Relaxed surfaces of Sc5HfN4 (C2/m)

Miller indices refer to the conventional cell with roughly a = 14.0 Å, b = 3.2 Å, c = 6.5 Å, beta = 103.4°. A slab's termination, or an adsorbate's site, needn't be the most stable one. Unless it was free, the lattice is the bulk crystal's, which may come from another functional.

A (20-3) slab (5 Hf, 20 N and 25 Sc atoms), relaxed in r2SCAN with the first 21 atoms held:
50
Lattice="3.2049 0 0 1.6024 20.3313 0 0 0 26.9593" pbc="T T F"
Hf 1.602 20.075 11.334
N 3.205 1.989 11.496
Sc 3.205 4.216 11.791
N 3.205 6.48 11.883
Sc 3.205 8.666 12.144
Sc 3.205 13.212 12.407
Sc 3.205 17.758 12.669
N 3.205 19.944 12.93
Sc 1.602 1.876 13.023
N 1.602 4.103 13.317
Hf 1.602 6.349 13.48
N 1.602 8.595 13.642
Sc 1.602 10.822 13.937
N 1.602 13.086 14.029
Sc 1.602 15.272 14.29
Sc 1.602 19.818 14.552
Sc 3.205 4.032 14.815
N 3.205 6.219 15.076
Sc 3.205 8.482 15.168
N 3.205 10.709 15.463
Hf 3.205 12.955 15.625
Sc 1.602 11.798 7.386
N 1.602 13.769 7.77
Sc 1.602 15.813 7.874
Sc 1.602 20.215 8.28
N 3.205 11.412 8.783
Hf 3.205 13.573 9.264
N 3.205 15.768 9.351
Sc 3.205 17.93 9.672
N 3.205 20.187 9.747
Sc 1.602 2.095 9.919
Sc 1.602 11.068 10.289
Sc 1.602 6.547 10.444
N 1.602 13.321 10.812
Sc 1.602 15.636 10.929
N 1.602 17.828 11.22
N 3.205 15.141 15.83
Sc 3.205 17.312 16.08
N 3.205 19.69 16.138
Sc 1.602 6.122 16.521
Sc 1.602 1.621 16.657
Sc 1.602 10.725 16.964
N 1.602 12.774 17.042
Sc 1.602 14.919 17.409
N 1.602 17.233 17.618
Hf 1.602 19.434 17.683
N 3.205 1.279 18.151
Sc 3.205 17.223 19.11
N 3.205 19.266 19.174
Sc 1.602 0.901 19.55

A (203) slab (6 Hf, 24 N and 30 Sc atoms), relaxed in r2SCAN with the first 32 atoms held:
60
Lattice="3.2049 0 0 1.6024 23.203 0 0 0 29.6165" pbc="T T F"
Sc 1.602 15.377 11.979
Hf 3.205 18.089 12.2
Sc 1.602 20.8 12.421
Sc 1.602 0.385 12.717
N 3.205 10.625 12.679
N 1.602 13.361 12.969
Sc 3.205 3.144 13.14
N 3.205 16.13 13.311
Sc 1.602 5.903 13.564
N 1.602 18.866 13.601
Sc 3.205 8.691 13.859
Hf 1.602 11.402 14.08
Sc 3.205 14.114 14.301
N 1.602 3.939 14.56
Sc 1.602 16.902 14.597
N 3.205 6.674 14.849
Sc 3.205 19.661 15.02
N 1.602 9.444 15.191
Sc 1.602 22.419 15.444
N 3.205 12.179 15.481
Sc 1.602 2.004 15.739
Hf 3.205 4.716 15.96
Sc 1.602 7.427 16.181
N 1.602 20.456 16.44
Sc 3.205 10.216 16.477
N 3.205 23.191 16.729
Sc 1.602 12.974 16.9
N 3.205 2.757 17.071
Sc 3.205 15.733 17.324
N 1.602 5.493 17.361
Sc 1.602 18.521 17.619
Hf 3.205 21.233 17.84
Sc 3.205 0.047 7.717
Sc 1.602 2.736 7.984
N 1.602 0.789 8.964
N 3.205 3.537 9.277
Sc 3.205 16.521 9.577
Sc 1.602 19.268 9.707
Sc 3.205 22.055 10.128
Hf 3.205 1.562 10.355
Sc 1.602 4.216 10.588
N 1.602 17.305 10.812
N 3.205 20.041 11.063
Sc 1.602 9.852 11.445
N 1.602 22.811 11.477
Sc 3.205 12.59 11.593
N 1.602 2.355 11.741
Sc 3.205 0.697 18.173
Sc 1.602 3.69 18.313
N 3.205 13.759 18.304
N 1.602 16.545 18.639
N 3.205 19.329 18.971
N 1.602 21.922 19.083
Sc 3.205 11.904 19.491
Hf 1.602 14.592 19.66
Sc 3.205 17.24 20.056
Sc 1.602 20.18 20.186
N 1.602 12.675 20.81
N 3.205 15.272 20.939
Sc 3.205 13.576 22.003

A (20-1) slab (3 Hf, 12 N and 15 Sc atoms), relaxed in r2SCAN with the first 13 atoms held:
30
Lattice="3.2049 0 0 1.6024 8.3126 0 0 0 30.6665" pbc="T T F"
Sc 1.602 4.55 12.748
Sc 3.205 7.387 12.671
Sc 3.205 1.714 12.824
N 1.602 0.829 14.073
N 3.205 3.605 14.072
Sc 1.602 8.308 15.319
Hf 1.602 2.669 15.372
Sc 3.205 5.343 15.424
N 3.205 1.733 16.671
N 1.602 4.509 16.67
Sc 3.205 3.624 17.919
Sc 1.602 0.788 17.995
Sc 1.602 6.264 18.072
Sc 3.205 5.666 7.61
Sc 3.205 0.027 7.716
N 1.602 4.73 8.767
N 3.205 7.423 8.871
Sc 3.205 3.79 9.891
Sc 1.602 0.846 10.236
Hf 1.602 6.463 10.157
N 3.205 5.473 11.427
N 1.602 8.268 11.475
N 3.205 5.371 19.319
N 1.602 8.191 19.298
Hf 3.205 7.217 20.524
Sc 1.602 4.599 20.658
Sc 3.205 1.561 20.827
N 1.602 6.354 21.73
N 1.602 0.561 22.003
Sc 1.602 7.858 23.032
